Relaxed structures from a DFT study of these cases:
- an O vacancy with added F near the interface of amorphous HfO2 on amorphous In2O3
- an O vacancy near the interface of amorphous HfO2 on amorphous In2O3

They can include metastable forms and reference structures, such as a clean host or a free molecule. Learned potentials proposed many of the starting structures, and made any amorphous part.

A periodic cell (Hf40In52O157, charge +1, net moment 1 μB), relaxed in HSE06:
249
Lattice="11 0 0 0 11 0 0 0 26.2338" pbc="T T T"
O 10.862 9.511 -0.002
Hf 7.71 8.144 0.222
Hf 5.64 5.472 0.331
O 9.517 7.181 0.278
O 5.785 9.465 0.28
O 10.986 4.563 0.405
In 1.825 5.662 0.47
O 3.929 6.425 0.479
O 1.017 0.849 0.588
In 9.808 0.245 0.657
O 7.704 0.899 0.75
O 2.682 3.676 0.992
O 2.738 9.686 1.104
In 4.231 8.28 1.33
In 5.695 0.35 1.405
In 0.728 2.912 1.438
O 3.745 1.286 1.606
O 6.543 7.106 1.587
O 8.648 9.377 1.649
O 9.869 1.991 1.943
In 10.753 8.289 1.861
In 7.894 2.868 2.046
O 1.527 7.15 2.016
O 5.57 4.604 2.116
In 2.082 0.149 2.457
O 6.082 2.016 2.647
In 4.194 3.067 2.693
O 0.926 4.686 2.953
O 0.233 10.082 3.037
O 8.178 4.686 3.192
O 5.628 10.201 3.234
O 1.291 1.927 3.316
O 4.297 7.472 3.33
In 7.503 9.277 3.323
In 6.313 6.047 3.45
In 10.112 5.339 3.629
In 2.359 6.388 3.729
O 10.028 7.423 3.698
In 10.233 1.502 3.996
O 8.208 2.02 4.101
O 3.469 4.502 4.142
O 7.142 7.643 4.432
O 2.671 10.538 4.492
In 6.316 0.958 4.6
O 4.34 2.012 4.656
In 1.579 3.563 4.66
In 4.236 9.028 4.8
O 10.394 3.446 4.956
In 0.785 9.554 5.004
O 7.898 10.468 4.954
O 2.246 7.999 5.18
In 8.092 3.751 5.299
O 6.293 5.087 5.398
O 1.302 5.545 5.593
In 8.899 7.546 5.567
O 10.695 0.44 5.695
O 9.193 5.53 5.739
In 4.751 3.704 5.829
In 3.229 0.834 6.119
O 5.09 10.644 6.111
O 6.676 2.456 6.239
O 1.86 2.498 6.417
O 10.345 8.848 6.441
O 4.594 7.894 6.624
In 8.994 10.525 6.674
In 10.769 4.785 6.887
In 2.617 6.718 6.895
O 4.091 5.178 7.22
In 5.957 6.319 7.21
O 7.59 7.843 7.175
In 0.346 1.54 7.525
O 4.234 2.299 7.489
O 1.877 10.834 7.571
O 9.882 3.088 7.786
In 5.725 9.34 7.818
In 6.079 1.436 7.949
O 7.412 10.77 8.088
O 1.435 4.849 8.227
O 10.131 0.045 8.419
O 1.498 7.578 8.389
In 2.989 3.589 8.534
In 0.411 9.309 8.524
O 7.202 5.13 8.62
O 9.832 5.869 8.655
O 4.71 10.889 8.963
In 8.187 7.181 9.092
O 5.958 7.673 9.1
O 1.549 2.07 9.339
In 2.704 0.258 9.528
In 9.063 3.963 9.485
In 0.669 6.072 9.639
O 9.619 8.757 9.671
O 6.485 2.231 9.821
In 8.639 10.753 10.004
O 4.076 4.278 10.102
In 6.079 4.325 10.175
O 1.441 9.86 10.358
O 9.399 1.793 10.673
In 5.471 0.652 10.872
O 10.646 4.437 10.914
O 6.678 9.932 10.854
In 0.453 2.523 11.046
O 7.983 7.26 11.22
In 5.72 7.917 11.167
O 3.511 1.036 11.327
O 7.941 4.194 11.29
O 3.634 7.361 11.288
O 0.65 7.041 11.414
O 5.842 5.806 11.712
In 9.788 8.186 11.745
O 2.045 4.183 11.932
In 2.067 8.572 11.854
In 3.783 5.361 11.954
O 8.973 10.207 12.117
In 8.048 2.373 12.254
O 6.535 1.069 12.572
In 7.736 5.778 12.749
In 0.444 5.346 12.784
O 0.927 1.724 12.903
In 3.041 2.323 12.926
O 4.572 3.656 13.125
O 5.832 8.584 13.197
O 0.192 9.003 13.183
In 7.109 10.174 13.203
O 9.669 6.57 13.306
O 3.12 9.085 13.542
In 10.201 10.799 13.676
O 9.331 1.755 13.845
O 7.244 3.519 14.011
O 4.084 6.057 14.203
O 1.228 4.078 14.409
O 1.072 6.578 14.415
O 3.6 1.064 14.558
O 6.89 5.995 14.615
Hf 4.501 8.091 14.739
Hf 0.137 2.519 14.793
Hf 5.438 4.364 14.779
O 8.97 9.322 14.831
In 2.24 10.45 14.778
Hf 10.572 7.814 14.936
O 7.008 0.366 15.12
O 0.494 0.453 15.186
Hf 7.934 2.3 15.511
Hf 2.451 5.521 15.511
O 9.658 3.691 15.562
O 1.08 8.848 15.736
O 3.562 3.865 15.871
O 6.132 8.382 15.851
O 3.833 9.788 16.04
Hf 4.909 0.682 16.137
O 5.91 2.664 16.153
O 9.365 6.559 16.227
O 3.298 7.229 16.299
Hf 7.217 6.894 16.443
O 9.229 1.017 16.454
O 0.917 2.397 16.645
Hf 8.19 10.232 16.591
O 5.719 5.427 16.694
Hf 9.416 4.753 17.249
O 1.729 5.086 17.34
O 10.16 9.834 17.287
O 8.018 3.288 17.391
Hf 2.283 8.598 17.357
O 6.206 10.706 17.389
Hf 0.076 0.7 17.528
O 3.698 1.238 17.592
Hf 2.585 3.138 17.642
O 7.999 8.454 17.708
O 1.667 10.485 17.857
Hf 6.252 4.06 17.98
O 0.686 7.522 18.107
O 7.701 5.664 18.21
O 4.412 3.501 18.528
O 10.614 4.47 18.757
O 8.295 10.628 18.813
Hf 10.031 8.6 18.883
O 1.508 1.688 18.992
O 10.072 1.598 19.077
Hf 6.52 9.752 19.103
O 3.234 9.074 19.161
Hf 1.214 5.845 19.338
O 5.877 7.872 19.336
Hf 2.954 0.196 19.38
O 2.135 3.922 19.605
O 3.14 6.301 19.556
O 9.018 7.239 19.937
O 4.977 10.806 19.903
Hf 0.238 2.959 20.14
O 6.146 4.51 20.05
Hf 7.146 6.439 20.217
O 10.461 9.959 20.263
Hf 8.899 0.654 20.456
Hf 4.104 3.708 20.509
Hf 4.026 7.702 20.48
O 0.447 7.499 20.57
O 7.191 1.857 20.652
O 3.68 1.75 20.789
O 0.292 4.948 21.146
O 7.152 10.264 21.08
O 1.937 10.768 21.196
O 8.431 5.162 21.297
O 9.586 2.512 21.37
O 5.474 6.693 21.47
Hf 5.628 0.82 21.566
Hf 0.844 9.132 21.736
Hf 9.892 6.561 21.838
Hf 7.442 3.54 21.873
O 1.097 2.502 21.984
O 3.192 4.732 21.964
O 7.79 7.6 22.035
O 2.763 8.108 21.994
O 5.364 2.907 22.155
O 9.295 0.148 22.402
O 10.004 8.543 22.637
O 4.247 10.969 22.74
Hf 2.469 1.101 22.813
Hf 8.031 9.578 22.888
Hf 1.317 4.469 22.987
O 0.706 6.506 23.115
O 6.437 4.838 23.194
Hf 10.219 1.801 23.305
Hf 6.411 6.862 23.367
O 6.766 0.367 23.54
O 8.204 2.822 23.553
Hf 4.423 4.418 23.613
O 6.13 8.887 23.626
O 0.81 0.618 23.806
O 2.993 2.843 23.814
O 1.143 9.063 23.812
O 9.309 6.272 23.916
O 4.5 6.472 23.897
O 10.767 3.673 23.989
Hf 2.588 7.34 23.969
O 2.479 5.243 24.491
Hf 5.002 10.332 24.549
Hf 10.457 7.899 24.684
O 8.561 9.01 24.793
O 3.123 0.468 24.874
O 3.49 8.943 24.907
O 9.353 1.155 25.052
Hf 7.42 1.783 25.121
In 9.418 4.728 25.319
O 6.878 6.59 25.367
O 4.981 3.892 25.495
Hf 1.754 10.134 25.548
O 5.47 1.137 25.611
O 1.253 7.355 25.572
In 3.542 2.267 25.883
O 7.821 3.649 26.221

A periodic cell (FHf40In52O157, charge +1), relaxed in r2SCAN:
250
Lattice="11 0 0 0 11 0 0 0 26.2338" pbc="T T T"
O 10.874 9.501 0.005
Hf 7.718 8.143 0.203
Hf 5.662 5.429 0.323
O 9.526 7.16 0.271
O 5.828 9.467 0.282
O 10.971 4.583 0.42
In 1.833 5.668 0.484
O 3.948 6.389 0.511
O 1.036 0.833 0.594
In 9.813 0.237 0.657
O 7.703 0.908 0.765
O 2.694 3.671 1.004
O 2.771 9.659 1.131
In 4.289 8.257 1.339
In 5.699 0.339 1.412
In 0.73 2.909 1.423
O 3.75 1.269 1.611
O 6.54 7.148 1.619
O 8.666 9.376 1.64
O 9.873 2.001 1.934
In 10.744 8.301 1.861
In 7.884 2.864 2.048
O 1.52 7.176 2.031
O 5.598 4.575 2.116
In 2.097 0.139 2.464
O 6.078 1.996 2.68
In 4.189 3.056 2.695
O 0.948 4.692 2.927
O 0.206 10.126 3.056
O 8.176 4.678 3.19
O 5.609 10.164 3.246
O 1.312 1.925 3.315
In 7.492 9.216 3.296
O 4.306 7.434 3.357
In 6.306 6.027 3.463
In 10.117 5.346 3.599
In 2.369 6.392 3.73
O 9.995 7.449 3.695
In 10.25 1.46 3.972
O 8.219 1.983 4.11
O 3.493 4.5 4.148
O 7.094 7.633 4.476
O 2.674 10.539 4.509
In 6.323 0.926 4.614
In 1.585 3.564 4.648
O 4.326 1.99 4.665
In 4.253 9.021 4.813
O 10.4 3.439 4.921
O 7.913 10.417 4.938
In 0.785 9.552 5.018
O 2.253 8.011 5.194
In 8.125 3.717 5.319
O 6.319 5.063 5.415
O 1.293 5.57 5.535
In 8.886 7.559 5.578
O 10.707 0.444 5.711
O 9.19 5.538 5.69
In 4.765 3.685 5.833
In 3.218 0.835 6.144
O 5.099 10.648 6.139
O 6.679 2.427 6.249
O 1.857 2.529 6.43
O 10.348 8.849 6.458
O 4.589 7.891 6.639
In 8.987 10.533 6.677
In 10.771 4.815 6.852
In 2.615 6.705 6.904
O 4.11 5.169 7.214
In 5.962 6.314 7.217
O 7.574 7.882 7.178
In 0.334 1.571 7.534
O 4.22 2.299 7.503
O 1.876 10.86 7.6
O 9.829 3.108 7.701
In 5.714 9.338 7.861
In 6.055 1.427 7.976
O 1.486 4.946 8.13
O 7.407 10.775 8.082
O 10.117 0.08 8.424
O 1.55 7.647 8.403
In 2.973 3.613 8.539
O 9.832 5.945 8.525
In 0.418 9.349 8.541
O 7.208 5.115 8.62
O 4.702 10.9 9.003
In 8.195 7.2 9.085
O 5.941 7.641 9.105
O 1.536 2.116 9.333
In 9.043 3.983 9.437
In 2.702 0.31 9.585
In 0.655 6.126 9.586
O 9.631 8.766 9.646
O 6.48 2.236 9.829
In 8.628 10.792 10.013
O 4.061 4.325 10.102
In 6.077 4.322 10.213
O 1.416 9.906 10.398
O 10.704 4.509 10.649
O 9.414 1.835 10.664
O 6.697 9.935 10.808
In 5.49 0.667 10.954
In 0.445 2.612 11.072
O 7.983 7.261 11.197
In 5.74 7.932 11.187
O 7.949 4.213 11.282
O 3.635 7.374 11.289
O 3.519 1.098 11.377
O 0.66 7.047 11.412
O 5.838 5.816 11.738
In 9.799 8.197 11.737
O 1.991 4.154 11.899
In 2.075 8.59 11.879
In 3.767 5.369 11.98
O 9.039 10.211 12.06
In 8.171 2.437 12.348
O 6.67 1.055 12.575
In 0.415 5.359 12.777
In 7.756 5.783 12.76
O 0.863 1.573 12.858
In 2.97 2.371 13.028
O 4.571 3.66 13.13
F 10.12 3.717 13.08
O 5.861 8.619 13.202
O 0.243 8.992 13.194
O 9.643 6.673 13.312
In 7.229 10.168 13.289
In 10.382 10.876 13.5
O 3.146 9.098 13.572
O 9.246 1.583 13.986
O 7.254 3.517 14.074
O 4.062 6.066 14.192
O 1.479 3.919 14.406
O 0.962 6.457 14.507
O 3.602 1.081 14.603
O 6.854 6.018 14.606
Hf 0.113 2.567 14.758
Hf 5.448 4.352 14.795
Hf 4.531 8.105 14.75
O 8.909 9.329 14.757
In 2.248 10.459 14.839
Hf 10.53 7.846 14.967
O 6.938 0.353 15.171
O 0.479 0.487 15.213
Hf 2.468 5.497 15.533
Hf 7.927 2.261 15.585
O 9.665 3.65 15.669
O 1.119 8.812 15.712
O 3.615 3.871 15.932
O 6.185 8.427 15.853
O 3.878 9.784 16.059
Hf 4.928 0.66 16.165
O 5.91 2.659 16.198
O 9.337 6.552 16.233
O 3.328 7.221 16.32
Hf 7.212 6.882 16.445
O 9.146 0.964 16.586
Hf 8.163 10.173 16.564
O 0.883 2.406 16.667
O 5.719 5.433 16.703
O 10.163 9.744 17.175
Hf 9.404 4.753 17.302
O 1.726 5.077 17.36
Hf 2.255 8.548 17.376
Hf 0.062 0.685 17.496
O 8.011 3.279 17.47
O 6.243 10.729 17.466
O 3.703 1.221 17.627
Hf 2.572 3.115 17.648
O 7.977 8.418 17.724
O 1.664 10.464 17.814
Hf 6.234 4.055 17.996
O 0.659 7.508 18.131
O 7.684 5.669 18.237
O 4.399 3.493 18.549
O 10.608 4.463 18.803
Hf 9.972 8.641 18.864
O 8.398 10.467 18.879
O 1.497 1.651 19.005
O 10.064 1.577 19.088
Hf 6.545 9.714 19.133
O 3.186 9.038 19.189
O 5.866 7.847 19.336
Hf 2.946 0.167 19.369
Hf 1.211 5.833 19.365
O 2.123 3.894 19.626
O 3.155 6.254 19.581
O 9.05 7.217 19.936
O 4.963 10.75 19.918
Hf 0.238 2.933 20.148
O 6.147 4.495 20.076
Hf 7.158 6.423 20.216
O 10.519 9.946 20.265
Hf 8.909 0.639 20.471
Hf 4.094 3.699 20.519
Hf 4.034 7.675 20.489
O 7.193 1.83 20.632
O 0.499 7.451 20.624
O 3.688 1.732 20.784
O 7.145 10.259 21.105
O 0.296 4.929 21.187
O 1.959 10.755 21.217
O 8.434 5.152 21.308
O 9.573 2.518 21.384
Hf 5.61 0.806 21.55
O 5.489 6.674 21.492
Hf 0.867 9.112 21.731
Hf 9.907 6.547 21.84
Hf 7.455 3.516 21.861
O 1.089 2.477 22.005
O 3.189 4.729 21.988
O 7.8 7.612 22.017
O 2.799 8.077 22.026
O 5.369 2.888 22.167
O 9.312 0.14 22.409
O 10.024 8.54 22.639
Hf 2.461 1.069 22.83
O 4.261 10.947 22.752
Hf 8.045 9.568 22.896
Hf 1.319 4.453 23.017
O 6.461 4.807 23.216
O 0.683 6.485 23.189
Hf 10.227 1.8 23.315
Hf 6.46 6.829 23.369
O 6.788 0.349 23.568
O 8.207 2.817 23.562
Hf 4.442 4.399 23.615
O 6.16 8.854 23.665
O 0.805 0.607 23.836
O 2.991 2.825 23.822
O 1.178 9.055 23.813
O 9.256 6.286 23.903
O 4.541 6.447 23.931
O 10.764 3.669 24.02
Hf 2.629 7.322 23.985
O 2.491 5.233 24.523
Hf 5.026 10.319 24.553
Hf 10.481 7.883 24.676
O 8.596 9.023 24.804
O 3.127 0.428 24.882
O 3.535 8.906 24.939
O 9.353 1.158 25.064
Hf 7.413 1.776 25.116
In 9.39 4.748 25.327
O 6.905 6.566 25.392
O 4.98 3.865 25.504
O 5.465 1.131 25.618
O 1.29 7.392 25.6
Hf 1.779 10.082 25.567
In 3.527 2.243 25.882
O 7.778 3.671 26.229

A periodic cell (FHf40In52O157, charge +1), relaxed in r2SCAN:
250
Lattice="11 0 0 0 11 0 0 0 26.2338" pbc="T T T"
O 10.876 9.505 0.004
Hf 7.714 8.157 0.202
Hf 5.597 5.481 0.322
O 9.521 7.161 0.256
O 5.835 9.479 0.252
O 10.984 4.598 0.414
In 1.816 5.708 0.536
O 3.907 6.454 0.518
In 9.828 0.249 0.627
O 1.057 0.841 0.571
O 7.72 0.898 0.742
O 2.71 3.694 0.992
O 2.789 9.676 1.115
In 5.717 0.351 1.386
In 0.754 2.926 1.413
In 4.319 8.295 1.403
O 3.768 1.282 1.589
O 6.515 7.191 1.637
O 8.666 9.361 1.65
O 9.897 2.007 1.889
In 10.725 8.327 1.882
In 7.909 2.863 2.034
O 5.575 4.61 2.103
O 1.508 7.232 2.067
In 2.115 0.154 2.448
O 6.084 2.02 2.645
In 4.181 3.072 2.692
O 0.982 4.743 2.914
O 8.198 4.679 3.146
O 0.198 10.176 3.061
O 5.617 10.155 3.211
O 1.354 1.952 3.292
In 7.49 9.178 3.313
O 4.28 7.462 3.386
In 6.401 5.98 3.463
In 10.128 5.348 3.606
O 9.998 7.462 3.72
In 2.356 6.422 3.771
In 10.279 1.431 3.913
O 8.239 1.956 4.071
O 3.49 4.505 4.168
O 7.127 7.595 4.502
O 2.681 10.541 4.489
In 6.329 0.927 4.565
O 4.337 1.988 4.645
In 1.562 3.595 4.661
O 10.406 3.42 4.811
In 4.241 9.024 4.838
O 7.888 10.406 4.938
In 0.791 9.573 5.025
O 2.24 8.028 5.256
In 8.222 3.636 5.377
O 6.362 5.028 5.421
O 1.276 5.579 5.571
In 8.922 7.532 5.636
O 10.713 0.459 5.685
O 9.203 5.505 5.667
In 4.777 3.695 5.813
In 3.208 0.847 6.117
O 5.102 10.662 6.143
O 6.692 2.398 6.205
O 1.852 2.544 6.434
O 10.358 8.878 6.465
O 4.602 7.885 6.638
In 8.993 10.551 6.65
In 10.741 4.91 6.965
In 2.603 6.718 6.977
O 4.141 5.167 7.245
In 5.993 6.308 7.179
O 7.566 7.871 7.196
In 0.32 1.581 7.503
O 4.221 2.304 7.473
O 9.697 3.093 7.514
O 1.867 10.866 7.572
In 6.028 1.365 7.875
In 5.741 9.297 7.855
O 7.407 10.751 8.065
O 1.517 4.982 8.157
O 10.033 6.377 8.316
O 10.119 0.092 8.398
In 2.971 3.609 8.509
O 7.267 5.096 8.621
O 1.665 7.679 8.554
In 0.364 9.271 8.557
O 4.698 10.901 8.971
In 8.251 7.144 9.093
O 5.931 7.594 9.104
O 1.516 2.14 9.328
In 8.737 3.524 9.368
In 2.659 0.305 9.538
O 6.62 2.302 9.661
In 0.658 6.077 9.689
O 9.573 8.825 9.697
In 8.626 10.771 9.981
O 4.02 4.146 10.19
In 6.019 4.407 10.19
O 10.412 4.42 10.198
O 1.335 9.98 10.422
O 9.35 1.799 10.674
In 5.547 0.685 10.83
O 6.698 9.929 10.794
In 0.414 2.847 11.015
O 7.934 7.265 11.197
In 5.692 7.946 11.162
O 3.57 1.036 11.31
O 7.827 4.194 11.322
O 3.576 7.411 11.258
O 0.508 7.163 11.439
O 1.678 4.66 11.605
O 5.745 5.843 11.736
In 9.7 8.256 11.815
In 2.021 8.627 11.845
In 3.659 5.404 11.956
O 9.008 10.285 12.067
In 8.106 2.455 12.378
O 6.589 1.082 12.537
In 7.696 5.809 12.747
O 0.925 1.725 12.751
F 10.142 3.804 12.936
In 3.071 2.189 12.966
In 0.33 5.589 12.968
O 4.41 3.699 13.124
O 5.815 8.636 13.178
In 10.475 0.034 13.305
O 0.195 9.08 13.285
In 7.185 10.188 13.26
O 9.546 6.747 13.388
O 3.113 9.105 13.545
O 9.28 1.66 13.953
O 7.171 3.487 14.107
O 3.993 6.098 14.18
O 1.446 4.064 14.293
O 3.63 1.048 14.594
O 6.765 6.011 14.587
Hf 0.125 2.667 14.695
O 0.833 6.563 14.747
Hf 4.503 8.121 14.725
O 8.737 9.304 14.696
Hf 5.375 4.354 14.801
In 2.245 10.459 14.834
O 6.909 0.395 15.144
O 0.495 0.568 15.108
Hf 10.462 8.083 15.145
Hf 7.922 2.266 15.597
O 9.66 3.694 15.632
Hf 2.426 5.555 15.556
O 1.2 8.896 15.75
O 6.161 8.449 15.827
O 3.562 3.884 15.917
O 3.872 9.797 16.072
Hf 4.92 0.66 16.189
O 5.89 2.659 16.233
O 9.26 6.594 16.275
O 3.339 7.232 16.345
Hf 7.157 6.878 16.431
Hf 8.086 10.139 16.494
O 9.144 0.904 16.551
O 0.875 2.446 16.613
O 5.684 5.408 16.696
O 10.076 9.499 16.926
Hf 9.39 4.791 17.291
Hf 0.064 0.749 17.428
O 1.719 5.086 17.379
Hf 2.27 8.557 17.415
O 8.025 3.282 17.453
O 6.243 10.758 17.466
O 3.661 1.215 17.618
Hf 2.564 3.15 17.659
O 7.856 8.42 17.737
O 1.546 10.452 17.887
Hf 6.23 4.039 17.993
O 0.648 7.527 18.13
O 7.647 5.662 18.23
O 4.389 3.49 18.547
O 10.596 4.48 18.789
Hf 9.91 8.653 18.807
O 8.466 10.434 18.808
O 10.076 1.579 19.039
O 1.492 1.705 18.955
Hf 6.564 9.712 19.118
O 3.189 9.083 19.208
Hf 2.93 0.192 19.381
Hf 1.198 5.856 19.378
O 5.845 7.871 19.363
O 2.125 3.925 19.639
O 3.135 6.315 19.553
O 9.057 7.216 19.894
O 4.972 10.768 19.901
Hf 0.234 2.953 20.136
O 6.136 4.494 20.071
Hf 7.146 6.428 20.21
O 10.496 9.923 20.236
Hf 8.931 0.626 20.435
Hf 4.093 3.697 20.525
Hf 4.031 7.695 20.508
O 7.203 1.823 20.596
O 0.51 7.439 20.652
O 3.666 1.735 20.782
O 7.186 10.259 21.054
O 0.283 4.93 21.185
O 1.927 10.775 21.204
O 9.579 2.507 21.343
O 8.43 5.154 21.283
Hf 5.625 0.802 21.54
O 5.483 6.67 21.498
Hf 0.85 9.12 21.725
Hf 7.452 3.511 21.833
Hf 9.9 6.55 21.836
O 1.087 2.488 21.992
O 3.195 4.745 21.98
O 7.802 7.611 21.987
O 2.788 8.086 22.038
O 5.372 2.877 22.147
O 9.327 0.137 22.374
O 10.015 8.542 22.632
O 4.256 10.944 22.725
Hf 2.467 1.079 22.823
Hf 8.049 9.573 22.878
Hf 1.317 4.46 23.022
O 6.463 4.8 23.198
O 0.651 6.474 23.211
Hf 10.23 1.802 23.289
Hf 6.489 6.82 23.372
O 6.785 0.342 23.513
O 8.209 2.795 23.517
Hf 4.443 4.413 23.614
O 6.163 8.85 23.63
O 0.809 0.613 23.822
O 2.993 2.837 23.812
O 1.162 9.055 23.81
O 9.212 6.296 23.887
O 10.755 3.671 24.009
O 4.563 6.452 23.954
Hf 2.631 7.327 23.997
O 2.499 5.244 24.512
Hf 5.03 10.318 24.53
Hf 10.478 7.886 24.676
O 8.587 9.027 24.792
O 3.136 0.439 24.864
O 3.532 8.924 24.91
O 9.355 1.137 25.023
Hf 7.429 1.786 25.1
In 9.4 4.77 25.328
O 6.895 6.571 25.409
O 4.982 3.888 25.504
O 5.483 1.138 25.582
O 1.289 7.4 25.602
Hf 1.787 10.092 25.559
In 3.538 2.253 25.873
O 7.825 3.631 26.195

A periodic cell (FHf40In52O157, net moment 1 μB), relaxed in r2SCAN:
250
Lattice="11 0 0 0 11 0 0 0 26.2338" pbc="T T T"
O 9.52 7.154 0.246
Hf 7.712 8.146 0.193
O 5.83 9.471 0.249
Hf 5.64 5.449 0.309
O 10.976 4.586 0.396
In 1.828 5.678 0.487
O 3.934 6.415 0.489
In 9.816 0.242 0.649
O 1.036 0.833 0.574
O 7.703 0.903 0.747
O 2.692 3.679 0.985
O 2.774 9.663 1.11
In 5.699 0.344 1.396
In 0.729 2.917 1.415
In 4.302 8.27 1.354
O 3.748 1.273 1.591
O 6.519 7.154 1.594
O 8.665 9.371 1.62
O 9.87 2.009 1.913
In 10.74 8.308 1.854
In 7.883 2.877 2.039
O 1.518 7.187 2.022
O 5.591 4.585 2.093
In 2.098 0.142 2.453
O 6.075 2.004 2.655
In 4.187 3.061 2.685
O 0.945 4.699 2.907
O 0.199 10.138 3.033
O 8.171 4.695 3.168
O 5.601 10.156 3.21
O 1.309 1.932 3.296
In 7.498 9.236 3.293
O 4.306 7.43 3.35
In 6.3 6.032 3.453
In 10.114 5.354 3.595
In 2.363 6.399 3.726
O 9.995 7.458 3.683
In 10.242 1.466 3.959
O 8.213 2.001 4.088
O 3.49 4.504 4.134
O 7.096 7.64 4.456
O 2.671 10.544 4.488
In 6.317 0.938 4.604
O 4.328 1.992 4.649
In 1.582 3.57 4.636
In 4.246 9.022 4.806
O 10.398 3.446 4.903
O 7.906 10.442 4.928
In 0.777 9.562 5.006
O 2.246 8.019 5.183
In 8.123 3.725 5.317
O 6.315 5.068 5.401
O 1.288 5.575 5.523
In 8.883 7.568 5.571
O 10.704 0.451 5.697
O 9.188 5.546 5.68
In 4.762 3.689 5.825
In 3.217 0.837 6.132
O 5.094 10.646 6.122
O 6.679 2.432 6.241
O 1.859 2.535 6.418
O 10.344 8.857 6.456
O 4.58 7.89 6.632
In 8.982 10.541 6.673
In 10.767 4.826 6.845
In 2.612 6.714 6.898
O 4.106 5.17 7.21
In 5.958 6.317 7.207
O 7.561 7.89 7.167
In 0.332 1.582 7.521
O 4.222 2.299 7.495
O 1.874 10.867 7.592
O 9.824 3.119 7.692
In 5.705 9.344 7.846
In 6.061 1.438 7.976
O 1.481 4.954 8.126
O 7.403 10.776 8.092
O 10.117 0.094 8.418
O 1.556 7.66 8.405
In 2.974 3.621 8.524
O 9.828 5.958 8.521
In 0.415 9.36 8.526
O 7.206 5.126 8.617
O 4.704 10.906 9.008
In 8.186 7.216 9.076
O 5.939 7.656 9.106
O 1.536 2.126 9.324
In 9.039 3.999 9.43
In 2.699 0.318 9.574
In 0.651 6.141 9.577
O 9.625 8.778 9.641
O 6.479 2.248 9.834
In 8.627 10.806 10.003
O 4.056 4.325 10.101
In 6.074 4.335 10.204
O 1.404 9.923 10.396
O 9.412 1.847 10.667
O 10.701 4.525 10.653
O 6.684 9.945 10.858
In 5.479 0.685 10.951
In 0.442 2.619 11.056
O 7.975 7.279 11.196
In 5.728 7.942 11.184
O 7.946 4.229 11.285
O 3.628 7.379 11.289
O 3.505 1.099 11.382
O 0.657 7.059 11.409
O 5.829 5.824 11.737
In 9.797 8.209 11.725
O 1.986 4.155 11.905
In 2.072 8.604 11.864
In 3.759 5.372 11.968
O 9.039 10.223 12.053
In 8.161 2.449 12.339
O 6.651 1.08 12.583
In 7.749 5.804 12.75
In 0.405 5.368 12.762
O 0.85 1.581 12.855
In 2.962 2.376 13.02
O 4.564 3.665 13.131
F 10.113 3.731 13.09
O 5.857 8.609 13.215
O 0.238 9.005 13.195
O 9.638 6.687 13.309
In 7.213 10.175 13.25
In 10.387 10.897 13.473
O 3.14 9.1 13.567
O 9.236 1.59 13.982
O 7.246 3.521 14.081
O 4.056 6.069 14.191
O 1.477 3.918 14.409
O 0.952 6.456 14.504
O 3.592 1.085 14.601
O 6.85 6.024 14.602
Hf 4.524 8.104 14.743
Hf 0.106 2.572 14.75
Hf 5.443 4.355 14.788
O 8.893 9.319 14.753
In 2.239 10.461 14.827
Hf 10.52 7.855 14.956
O 6.928 0.352 15.162
O 0.47 0.49 15.208
Hf 2.459 5.499 15.524
Hf 7.918 2.259 15.578
O 9.66 3.65 15.67
O 1.117 8.813 15.705
O 3.61 3.874 15.931
O 6.165 8.424 15.867
O 3.866 9.786 16.056
Hf 4.92 0.66 16.154
O 5.902 2.657 16.197
O 9.332 6.554 16.231
O 3.321 7.218 16.32
Hf 7.204 6.883 16.438
Hf 8.156 10.171 16.544
O 9.138 0.961 16.579
O 0.876 2.407 16.663
O 5.712 5.433 16.699
O 10.157 9.741 17.159
Hf 9.397 4.756 17.295
O 1.719 5.077 17.353
Hf 2.252 8.551 17.365
Hf 0.055 0.685 17.484
O 8.005 3.278 17.465
O 6.236 10.732 17.458
O 3.697 1.221 17.62
Hf 2.567 3.117 17.638
O 7.972 8.42 17.717
O 1.654 10.465 17.811
Hf 6.228 4.053 17.987
O 0.655 7.51 18.122
O 7.677 5.669 18.23
O 4.395 3.49 18.542
O 10.602 4.465 18.795
Hf 9.966 8.643 18.849
O 8.396 10.469 18.866
O 1.493 1.652 18.999
O 10.06 1.58 19.074
Hf 6.544 9.714 19.119
O 3.182 9.041 19.18
O 5.862 7.847 19.324
Hf 2.943 0.169 19.359
Hf 1.207 5.835 19.354
O 2.119 3.897 19.615
O 3.151 6.258 19.568
O 9.048 7.216 19.921
O 4.96 10.748 19.91
Hf 0.235 2.935 20.137
O 6.141 4.496 20.067
Hf 7.154 6.424 20.205
O 10.515 9.947 20.25
Hf 8.906 0.641 20.456
Hf 4.09 3.696 20.511
Hf 4.031 7.678 20.479
O 7.189 1.831 20.615
O 0.497 7.451 20.615
O 3.683 1.731 20.774
O 7.144 10.26 21.088
O 0.293 4.931 21.175
O 1.953 10.757 21.205
O 8.433 5.151 21.292
O 9.57 2.52 21.368
Hf 5.61 0.803 21.543
O 5.486 6.676 21.481
Hf 0.864 9.114 21.72
Hf 7.45 3.516 21.846
Hf 9.904 6.548 21.827
O 1.087 2.481 21.991
O 3.187 4.732 21.974
O 7.797 7.613 21.999
O 2.795 8.077 22.014
O 5.365 2.885 22.155
O 9.309 0.141 22.393
O 10.019 8.543 22.624
O 4.255 10.947 22.736
Hf 2.459 1.071 22.819
Hf 8.039 9.571 22.881
Hf 1.315 4.456 23.007
O 6.457 4.809 23.195
O 0.676 6.485 23.178
Hf 10.221 1.803 23.303
Hf 6.464 6.83 23.358
O 6.781 0.347 23.544
O 8.2 2.809 23.54
Hf 4.439 4.402 23.603
O 6.152 8.855 23.637
O 0.8 0.611 23.819
O 2.986 2.829 23.808
O 1.173 9.058 23.797
O 9.246 6.29 23.881
O 4.543 6.449 23.921
O 10.754 3.675 24.001
Hf 2.627 7.325 23.977
O 2.491 5.237 24.506
Hf 5.024 10.319 24.54
Hf 10.477 7.887 24.663
O 8.584 9.019 24.785
O 3.123 0.433 24.865
O 3.53 8.913 24.912
O 9.351 1.154 25.046
Hf 7.413 1.782 25.109
In 9.388 4.766 25.322
O 6.906 6.563 25.377
O 4.978 3.872 25.488
O 5.465 1.136 25.596
O 1.286 7.394 25.584
Hf 1.777 10.085 25.558
In 3.525 2.247 25.871
O 7.788 3.661 26.206
O 10.868 9.5 26.216
